Relaxed structures from a DFT study of CH4 adsorbed on Al-terminated RuAl(100)

They can include metastable forms and reference structures, such as a clean host or a free molecule. Learned potentials proposed many of the starting structures, and made any amorphous part.

A slab (Al48CH4Ru36), relaxed in rev-vdW-DF2 with the first 48 atoms held:
89
Lattice="10.7907 0 0 -4.1503 9.9606 0 0 0 27.5" pbc="T T F"
Al 0 0 6
Al 4.15 0.83 6
Al 8.3 1.66 6
Al 1.66 2.49 6
Al 5.81 3.32 6
Al -0.83 4.15 6
Al 3.32 4.98 6
Al 7.471 5.81 6
Al 0.83 6.64 6
Al 4.98 7.471 6
Al -1.66 8.3 6
Al 2.49 9.131 6
Ru 2.075 0.415 7.496
Ru 6.225 1.245 7.496
Ru -0.415 2.075 7.496
Ru 3.735 2.905 7.496
Ru 7.886 3.735 7.496
Ru 1.245 4.565 7.496
Ru 5.395 5.395 7.496
Ru -1.245 6.225 7.496
Ru 2.905 7.056 7.496
Ru 7.055 7.886 7.496
Ru 0.415 8.716 7.496
Ru 4.565 9.546 7.496
Al 0 0 8.993
Al 4.15 0.83 8.993
Al 8.3 1.66 8.993
Al 1.66 2.49 8.993
Al 5.81 3.32 8.993
Al -0.83 4.15 8.993
Al 3.32 4.98 8.993
Al 7.471 5.81 8.993
Al 0.83 6.64 8.993
Al 4.98 7.471 8.993
Al -1.66 8.3 8.993
Al 2.49 9.131 8.993
Ru 2.075 0.415 10.489
Ru 6.225 1.245 10.489
Ru -0.415 2.075 10.489
Ru 3.735 2.905 10.489
Ru 7.886 3.735 10.489
Ru 1.245 4.565 10.489
Ru 5.395 5.395 10.489
Ru -1.245 6.225 10.489
Ru 2.905 7.056 10.489
Ru 7.055 7.886 10.489
Ru 0.415 8.716 10.489
Ru 4.565 9.546 10.489
Al 0 0 11.967
Al 4.15 0.83 11.968
Al 8.3 1.66 11.968
Al 1.66 2.49 11.968
Al 5.811 3.32 11.968
Al -0.83 4.15 11.968
Al 3.32 4.98 11.968
Al 7.471 5.81 11.967
Al 0.83 6.64 11.968
Al 4.98 7.471 11.967
Al -1.66 8.3 11.967
Al 2.49 9.131 11.968
Ru 2.075 0.415 13.532
Ru 6.225 1.245 13.532
Ru -0.415 2.075 13.533
Ru 3.736 2.905 13.532
Ru 7.885 3.736 13.533
Ru 1.245 4.565 13.533
Ru 5.395 5.395 13.532
Ru -1.245 6.225 13.532
Ru 2.905 7.055 13.533
Ru 7.056 7.885 13.531
Ru 0.416 8.715 13.533
Ru 4.565 9.546 13.533
Al 0.001 0 14.788
Al 4.149 0.83 14.793
Al 8.3 1.66 14.793
Al 1.66 2.489 14.793
Al 5.811 3.32 14.793
Al -0.83 4.15 14.793
Al 3.32 4.98 14.793
Al 7.47 5.812 14.793
Al 0.83 6.64 14.793
Al 4.981 7.47 14.792
Al -1.66 8.3 14.79
Al 2.491 9.131 14.793
H 5.999 9.517 17.957
H -3.048 9.945 17.952
H 7.234 8.248 18.223
C -3.813 9.299 18.404
H -3.857 9.49 19.484

A slab (Al48CH4Ru36), relaxed in rev-vdW-DF2 with the first 48 atoms held:
89
Lattice="10.7907 0 0 -4.1503 9.9606 0 0 0 27.5" pbc="T T F"
Al 0 0 6
Al 4.15 0.83 6
Al 8.3 1.66 6
Al 1.66 2.49 6
Al 5.81 3.32 6
Al -0.83 4.15 6
Al 3.32 4.98 6
Al 7.471 5.81 6
Al 0.83 6.64 6
Al 4.98 7.471 6
Al -1.66 8.3 6
Al 2.49 9.131 6
Ru 2.075 0.415 7.496
Ru 6.225 1.245 7.496
Ru -0.415 2.075 7.496
Ru 3.735 2.905 7.496
Ru 7.886 3.735 7.496
Ru 1.245 4.565 7.496
Ru 5.395 5.395 7.496
Ru -1.245 6.225 7.496
Ru 2.905 7.056 7.496
Ru 7.055 7.886 7.496
Ru 0.415 8.716 7.496
Ru 4.565 9.546 7.496
Al 0 0 8.993
Al 4.15 0.83 8.993
Al 8.3 1.66 8.993
Al 1.66 2.49 8.993
Al 5.81 3.32 8.993
Al -0.83 4.15 8.993
Al 3.32 4.98 8.993
Al 7.471 5.81 8.993
Al 0.83 6.64 8.993
Al 4.98 7.471 8.993
Al -1.66 8.3 8.993
Al 2.49 9.131 8.993
Ru 2.075 0.415 10.489
Ru 6.225 1.245 10.489
Ru -0.415 2.075 10.489
Ru 3.735 2.905 10.489
Ru 7.886 3.735 10.489
Ru 1.245 4.565 10.489
Ru 5.395 5.395 10.489
Ru -1.245 6.225 10.489
Ru 2.905 7.056 10.489
Ru 7.055 7.886 10.489
Ru 0.415 8.716 10.489
Ru 4.565 9.546 10.489
Al 0 0 11.968
Al 4.15 0.83 11.967
Al 8.301 1.66 11.968
Al 1.66 2.49 11.968
Al 5.81 3.32 11.967
Al -0.83 4.15 11.968
Al 3.32 4.981 11.968
Al 7.47 5.81 11.968
Al 0.83 6.64 11.968
Al 4.98 7.47 11.968
Al -1.66 8.3 11.968
Al 2.49 9.131 11.968
Ru 2.075 0.415 13.532
Ru 6.225 1.245 13.532
Ru -0.415 2.075 13.533
Ru 3.735 2.905 13.532
Ru 7.886 3.735 13.533
Ru 1.244 4.566 13.532
Ru 5.395 5.395 13.533
Ru -1.245 6.226 13.533
Ru 2.905 7.056 13.533
Ru 7.055 7.886 13.533
Ru 0.415 8.715 13.532
Ru 4.566 9.545 13.532
Al 0 0 14.793
Al 4.15 0.83 14.791
Al 8.3 1.659 14.793
Al 1.661 2.491 14.793
Al 5.81 3.32 14.788
Al -0.831 4.15 14.794
Al 3.32 4.98 14.792
Al 7.47 5.81 14.793
Al 0.83 6.64 14.793
Al 4.98 7.47 14.793
Al -1.66 8.301 14.794
Al 2.49 9.132 14.793
H 4.639 3.001 17.949
H 6.395 3.371 17.975
H 5.824 1.707 18.31
C 5.597 2.772 18.435
H 5.532 3.015 19.502

A slab (Al48CH4Ru36), relaxed in rev-vdW-DF2 with the first 48 atoms held:
89
Lattice="10.7907 0 0 -4.1503 9.9606 0 0 0 27.5" pbc="T T F"
Al 0 0 6
Al 4.15 0.83 6
Al 8.3 1.66 6
Al 1.66 2.49 6
Al 5.81 3.32 6
Al -0.83 4.15 6
Al 3.32 4.98 6
Al 7.471 5.81 6
Al 0.83 6.64 6
Al 4.98 7.471 6
Al -1.66 8.3 6
Al 2.49 9.131 6
Ru 2.075 0.415 7.496
Ru 6.225 1.245 7.496
Ru -0.415 2.075 7.496
Ru 3.735 2.905 7.496
Ru 7.886 3.735 7.496
Ru 1.245 4.565 7.496
Ru 5.395 5.395 7.496
Ru -1.245 6.225 7.496
Ru 2.905 7.056 7.496
Ru 7.055 7.886 7.496
Ru 0.415 8.716 7.496
Ru 4.565 9.546 7.496
Al 0 0 8.993
Al 4.15 0.83 8.993
Al 8.3 1.66 8.993
Al 1.66 2.49 8.993
Al 5.81 3.32 8.993
Al -0.83 4.15 8.993
Al 3.32 4.98 8.993
Al 7.471 5.81 8.993
Al 0.83 6.64 8.993
Al 4.98 7.471 8.993
Al -1.66 8.3 8.993
Al 2.49 9.131 8.993
Ru 2.075 0.415 10.489
Ru 6.225 1.245 10.489
Ru -0.415 2.075 10.489
Ru 3.735 2.905 10.489
Ru 7.886 3.735 10.489
Ru 1.245 4.565 10.489
Ru 5.395 5.395 10.489
Ru -1.245 6.225 10.489
Ru 2.905 7.056 10.489
Ru 7.055 7.886 10.489
Ru 0.415 8.716 10.489
Ru 4.565 9.546 10.489
Al 0 0 11.968
Al 4.15 0.83 11.967
Al 8.3 1.66 11.968
Al 1.66 2.49 11.968
Al 5.81 3.32 11.968
Al -0.83 4.15 11.968
Al 3.32 4.98 11.968
Al 7.47 5.81 11.968
Al 0.83 6.64 11.968
Al 4.98 7.47 11.968
Al -1.66 8.301 11.968
Al 2.49 9.131 11.967
Ru 2.075 0.415 13.533
Ru 6.226 1.245 13.532
Ru -0.416 2.075 13.533
Ru 3.735 2.905 13.533
Ru 7.886 3.736 13.532
Ru 1.245 4.566 13.533
Ru 5.396 5.395 13.533
Ru -1.245 6.225 13.532
Ru 2.906 7.055 13.532
Ru 7.055 7.885 13.533
Ru 0.415 8.716 13.531
Ru 4.566 9.545 13.533
Al 0.001 0 14.793
Al 4.15 0.83 14.787
Al 8.299 1.66 14.793
Al 1.66 2.49 14.793
Al 5.811 3.32 14.793
Al -0.83 4.15 14.793
Al 3.32 4.98 14.793
Al 7.471 5.81 14.794
Al 0.83 6.642 14.793
Al 4.98 7.47 14.793
Al -1.659 8.3 14.792
Al 2.49 9.13 14.791
H 5.182 0.803 17.924
H 3.419 0.468 17.955
H 0.436 9.127 18.342
C 4.384 0.241 18.427
H 4.347 0.529 19.485

A slab (Al48CH4Ru36), relaxed in rev-vdW-DF2 with the first 48 atoms held:
89
Lattice="10.7907 0 0 -4.1503 9.9606 0 0 0 27.5" pbc="T T F"
Al 0 0 6
Al 4.15 0.83 6
Al 8.3 1.66 6
Al 1.66 2.49 6
Al 5.81 3.32 6
Al -0.83 4.15 6
Al 3.32 4.98 6
Al 7.471 5.81 6
Al 0.83 6.64 6
Al 4.98 7.471 6
Al -1.66 8.3 6
Al 2.49 9.131 6
Ru 2.075 0.415 7.496
Ru 6.225 1.245 7.496
Ru -0.415 2.075 7.496
Ru 3.735 2.905 7.496
Ru 7.886 3.735 7.496
Ru 1.245 4.565 7.496
Ru 5.395 5.395 7.496
Ru -1.245 6.225 7.496
Ru 2.905 7.056 7.496
Ru 7.055 7.886 7.496
Ru 0.415 8.716 7.496
Ru 4.565 9.546 7.496
Al 0 0 8.993
Al 4.15 0.83 8.993
Al 8.3 1.66 8.993
Al 1.66 2.49 8.993
Al 5.81 3.32 8.993
Al -0.83 4.15 8.993
Al 3.32 4.98 8.993
Al 7.471 5.81 8.993
Al 0.83 6.64 8.993
Al 4.98 7.471 8.993
Al -1.66 8.3 8.993
Al 2.49 9.131 8.993
Ru 2.075 0.415 10.489
Ru 6.225 1.245 10.489
Ru -0.415 2.075 10.489
Ru 3.735 2.905 10.489
Ru 7.886 3.735 10.489
Ru 1.245 4.565 10.489
Ru 5.395 5.395 10.489
Ru -1.245 6.225 10.489
Ru 2.905 7.056 10.489
Ru 7.055 7.886 10.489
Ru 0.415 8.716 10.489
Ru 4.565 9.546 10.489
Al 0 0 11.968
Al 4.15 0.83 11.968
Al 8.301 1.66 11.968
Al 1.66 2.49 11.968
Al 5.81 3.32 11.968
Al -0.83 4.15 11.968
Al 3.32 4.98 11.967
Al 7.471 5.81 11.968
Al 0.83 6.64 11.968
Al 4.981 7.471 11.967
Al -1.66 8.3 11.968
Al 2.49 9.131 11.968
Ru 2.075 0.415 13.533
Ru 6.225 1.246 13.533
Ru -0.415 2.075 13.533
Ru 3.735 2.905 13.533
Ru 7.886 3.735 13.533
Ru 1.245 4.565 13.532
Ru 5.395 5.395 13.533
Ru -1.244 6.225 13.533
Ru 2.905 7.056 13.532
Ru 7.056 7.885 13.533
Ru 0.414 8.716 13.532
Ru 4.565 9.546 13.533
Al 0 0 14.793
Al 4.15 0.83 14.793
Al 8.301 1.659 14.793
Al 1.66 2.49 14.794
Al 5.81 3.321 14.793
Al -0.83 4.15 14.793
Al 3.32 4.981 14.792
Al 7.47 5.81 14.793
Al 0.832 6.641 14.793
Al 4.98 7.47 14.788
Al -1.661 8.3 14.793
Al 2.49 9.13 14.792
H 5.03 6.453 17.945
H 4.688 8.214 17.961
H 3.387 7.044 18.342
C 4.46 7.252 18.437
H 4.736 7.297 19.497

A slab (Al48CH4Ru36), relaxed in rev-vdW-DF2 with the first 48 atoms held:
89
Lattice="10.7907 0 0 -4.1503 9.9606 0 0 0 27.5" pbc="T T F"
Al 0 0 6
Al 4.15 0.83 6
Al 8.3 1.66 6
Al 1.66 2.49 6
Al 5.81 3.32 6
Al -0.83 4.15 6
Al 3.32 4.98 6
Al 7.471 5.81 6
Al 0.83 6.64 6
Al 4.98 7.471 6
Al -1.66 8.3 6
Al 2.49 9.131 6
Ru 2.075 0.415 7.496
Ru 6.225 1.245 7.496
Ru -0.415 2.075 7.496
Ru 3.735 2.905 7.496
Ru 7.886 3.735 7.496
Ru 1.245 4.565 7.496
Ru 5.395 5.395 7.496
Ru -1.245 6.225 7.496
Ru 2.905 7.056 7.496
Ru 7.055 7.886 7.496
Ru 0.415 8.716 7.496
Ru 4.565 9.546 7.496
Al 0 0 8.993
Al 4.15 0.83 8.993
Al 8.3 1.66 8.993
Al 1.66 2.49 8.993
Al 5.81 3.32 8.993
Al -0.83 4.15 8.993
Al 3.32 4.98 8.993
Al 7.471 5.81 8.993
Al 0.83 6.64 8.993
Al 4.98 7.471 8.993
Al -1.66 8.3 8.993
Al 2.49 9.131 8.993
Ru 2.075 0.415 10.489
Ru 6.225 1.245 10.489
Ru -0.415 2.075 10.489
Ru 3.735 2.905 10.489
Ru 7.886 3.735 10.489
Ru 1.245 4.565 10.489
Ru 5.395 5.395 10.489
Ru -1.245 6.225 10.489
Ru 2.905 7.056 10.489
Ru 7.055 7.886 10.489
Ru 0.415 8.716 10.489
Ru 4.565 9.546 10.489
Al 0 0 11.968
Al 4.15 0.83 11.967
Al 8.3 1.66 11.968
Al 1.66 2.49 11.968
Al 5.81 3.32 11.968
Al -0.83 4.15 11.968
Al 3.32 4.98 11.968
Al 7.471 5.81 11.968
Al 0.83 6.641 11.968
Al 4.98 7.47 11.968
Al -1.66 8.3 11.968
Al 2.49 9.13 11.968
Ru 2.075 0.415 13.532
Ru 6.225 1.245 13.533
Ru -0.416 2.075 13.533
Ru 3.735 2.905 13.532
Ru 7.886 3.735 13.533
Ru 1.245 4.566 13.533
Ru 5.396 5.396 13.532
Ru -1.245 6.225 13.532
Ru 2.905 7.055 13.533
Ru 7.055 7.885 13.532
Ru 0.415 8.715 13.533
Ru 4.566 9.545 13.533
Al 0.001 0 14.793
Al 4.15 0.83 14.787
Al 8.3 1.66 14.793
Al 1.66 2.49 14.792
Al 5.81 3.32 14.793
Al -0.83 4.15 14.793
Al 3.32 4.979 14.793
Al 7.471 5.81 14.794
Al 0.83 6.641 14.793
Al 4.98 7.47 14.793
Al -1.66 8.301 14.792
Al 2.49 9.13 14.793
H 3.065 0.58 17.917
H 4.833 0.89 17.935
C 3.878 1.11 18.43
H 3.69 2.189 18.394
H 3.927 0.777 19.474
